Relaxed structures: Bi(0001) on NaTaO3(001) (orthorhombic perovskite structure)

The metal film is strained to fit the substrate, and the learned potential PET-MAD placed it. DFT then relaxed the substrate's upper half and the film's two nearest planes, with the rest of the film rigid.

The strained film alone (48 Bi atoms), relaxed in r2SCAN+rVV10:
48
Lattice="0 7.7425 0 -16.5114 0 0 0 0 34.3316" pbc="T T F"
Bi -16.215 2.045 18.367
Bi -12.086 2.047 18.369
Bi -7.963 2.05 18.361
Bi -3.834 2.048 18.355
Bi -14.152 5.918 18.372
Bi -10.025 5.913 18.375
Bi -5.899 5.911 18.36
Bi -1.767 5.916 18.358
Bi -14.152 3.4 20.075
Bi -10.023 3.396 20.081
Bi -5.895 3.398 20.071
Bi -1.773 3.402 20.068
Bi -16.222 7.273 20.074
Bi -12.088 7.276 20.078
Bi -7.955 7.279 20.069
Bi -3.833 7.276 20.06
Bi -14.154 1.069 22.818
Bi -10.026 1.069 22.818
Bi -5.898 1.069 22.818
Bi -1.77 1.069 22.818
Bi -16.218 4.94 22.818
Bi -12.09 4.94 22.818
Bi -7.962 4.94 22.818
Bi -3.834 4.94 22.818
Bi -16.218 2.359 24.431
Bi -12.09 2.359 24.431
Bi -7.962 2.359 24.431
Bi -3.834 2.359 24.431
Bi -14.154 6.23 24.431
Bi -10.026 6.23 24.431
Bi -5.898 6.23 24.431
Bi -1.77 6.23 24.431
Bi -14.154 3.65 26.829
Bi -10.026 3.65 26.829
Bi -5.898 3.65 26.829
Bi -1.77 3.65 26.829
Bi -16.218 7.521 26.829
Bi -12.09 7.521 26.829
Bi -7.962 7.521 26.829
Bi -3.834 7.521 26.829
Bi -14.154 1.069 28.442
Bi -10.026 1.069 28.442
Bi -5.898 1.069 28.442
Bi -1.77 1.069 28.442
Bi -16.218 4.94 28.442
Bi -12.09 4.94 28.442
Bi -7.962 4.94 28.442
Bi -3.834 4.94 28.442

The substrate's slab alone (24 Na, 72 O and 24 Ta atoms), relaxed in r2SCAN+rVV10:
120
Lattice="0 7.7425 0 -16.5114 0 0 0 0 34.3316" pbc="T T F"
O -14.841 0.068 5.5
O -9.337 0.068 5.5
O -3.833 0.068 5.5
O -14.841 3.806 5.5
O -9.337 3.806 5.5
O -3.833 3.806 5.5
Na -13.627 5.808 6.002
Na -8.124 5.808 6.002
Na -2.62 5.808 6.002
O -11.215 5.808 6.092
O -5.712 5.808 6.092
O -0.208 5.808 6.092
Na -13.63 1.936 6.284
Na -8.126 1.936 6.284
Na -2.622 1.936 6.284
O -11.237 1.937 6.453
O -5.733 1.937 6.453
O -0.23 1.937 6.453
Ta -16.292 3.908 6.546
Ta -10.788 3.908 6.546
Ta -5.284 3.908 6.546
Ta -16.292 7.707 6.546
Ta -10.788 7.707 6.546
Ta -5.285 7.707 6.546
O -12.699 4.049 7.518
O -7.195 4.049 7.518
O -1.692 4.049 7.518
O -12.699 7.566 7.518
O -7.195 7.566 7.518
O -1.692 7.566 7.518
O -15.465 4.083 8.182
O -9.961 4.083 8.182
O -4.457 4.083 8.182
O -15.465 7.533 8.182
O -9.961 7.533 8.182
O -4.457 7.533 8.182
O -13.899 1.936 8.829
O -8.395 1.936 8.829
O -2.891 1.936 8.829
Ta -13.615 0.017 9.145
Ta -8.111 0.017 9.145
Ta -2.607 0.017 9.145
Ta -13.614 3.856 9.145
Ta -8.111 3.856 9.145
Ta -2.607 3.856 9.145
Na -16.257 1.936 9.333
Na -10.753 1.936 9.333
Na -5.249 1.936 9.333
Na -11.016 5.808 9.321
Na -5.513 5.808 9.321
Na -0.009 5.808 9.321
O -13.703 5.807 9.508
O -8.199 5.807 9.508
O -2.695 5.807 9.508
O -12.169 0.29 10.346
O -6.666 0.29 10.346
O -1.162 0.29 10.346
O -12.169 3.581 10.346
O -6.666 3.581 10.346
O -1.162 3.581 10.346
O -14.902 0.236 10.83
O -9.399 0.236 10.83
O -3.895 0.236 10.83
O -14.902 3.636 10.83
O -9.398 3.636 10.83
O -3.894 3.636 10.83
O -16.507 5.806 11.639
O -11.004 5.806 11.639
O -5.5 5.806 11.639
Na -13.511 1.935 11.806
Na -8.008 1.935 11.806
Na -2.504 1.935 11.806
Na -13.754 5.806 11.805
Na -8.25 5.806 11.805
Na -2.746 5.806 11.805
Ta -16.377 0.009 12.004
Ta -10.873 0.009 12.004
Ta -5.369 0.009 12.004
Ta -16.377 3.861 12.004
Ta -10.873 3.861 12.004
Ta -5.369 3.861 12.004
O -11.14 1.935 12.289
O -5.636 1.935 12.289
O -0.132 1.935 12.289
O -12.732 4.06 12.96
O -7.229 4.06 12.96
O -1.725 4.06 12.96
O -12.732 7.553 12.96
O -7.229 7.553 12.96
O -1.725 7.553 12.96
O -15.48 4.051 13.641
O -9.977 4.051 13.641
O -4.473 4.051 13.641
O -15.48 7.561 13.641
O -9.977 7.561 13.641
O -4.473 7.561 13.641
Ta -13.562 3.904 14.597
Ta -8.059 3.904 14.597
Ta -2.555 3.904 14.597
Ta -13.562 7.708 14.597
Ta -8.059 7.708 14.597
Ta -2.555 7.708 14.597
O -14.017 1.935 14.695
O -8.513 1.935 14.695
O -3.009 1.935 14.695
Na -16.405 1.935 14.867
Na -10.901 1.935 14.867
Na -5.397 1.935 14.867
O -13.981 5.806 15.042
O -8.478 5.806 15.042
O -2.974 5.806 15.042
Na -16.404 5.806 15.151
Na -10.9 5.806 15.151
Na -5.396 5.806 15.151
O -12.116 0.067 15.649
O -6.612 0.067 15.649
O -1.109 0.067 15.649
O -12.116 3.802 15.649
O -6.612 3.802 15.649
O -1.109 3.802 15.649

The strained film alone (48 Bi atoms), relaxed in r2SCAN+rVV10:
48
Lattice="0 7.7425 0 -16.5114 0 0 0 0 34.3316" pbc="T T F"
Bi -16.187 1.741 16.881
Bi -12.059 1.741 16.881
Bi -7.931 1.741 16.882
Bi -3.803 1.741 16.882
Bi -14.123 5.612 16.881
Bi -9.995 5.612 16.882
Bi -5.867 5.612 16.882
Bi -1.74 5.612 16.881
Bi -14.123 3.096 18.593
Bi -9.995 3.096 18.593
Bi -5.867 3.096 18.593
Bi -1.739 3.096 18.593
Bi -16.187 6.967 18.593
Bi -12.059 6.967 18.593
Bi -7.931 6.967 18.593
Bi -3.803 6.967 18.593
Bi -14.109 0.826 21.379
Bi -9.981 0.826 21.379
Bi -5.853 0.826 21.379
Bi -1.725 0.826 21.379
Bi -16.173 4.697 21.379
Bi -12.045 4.697 21.379
Bi -7.917 4.697 21.379
Bi -3.789 4.697 21.379
Bi -16.173 2.116 22.992
Bi -12.045 2.116 22.992
Bi -7.917 2.116 22.992
Bi -3.789 2.116 22.992
Bi -14.109 5.987 22.992
Bi -9.981 5.987 22.992
Bi -5.853 5.987 22.992
Bi -1.725 5.987 22.992
Bi -14.109 3.406 25.39
Bi -9.981 3.406 25.39
Bi -5.853 3.406 25.39
Bi -1.725 3.406 25.39
Bi -16.173 7.278 25.39
Bi -12.045 7.278 25.39
Bi -7.917 7.278 25.39
Bi -3.789 7.278 25.39
Bi -14.109 0.826 27.003
Bi -9.981 0.826 27.003
Bi -5.853 0.826 27.003
Bi -1.725 0.826 27.003
Bi -16.173 4.697 27.003
Bi -12.045 4.697 27.003
Bi -7.917 4.697 27.003
Bi -3.789 4.697 27.003
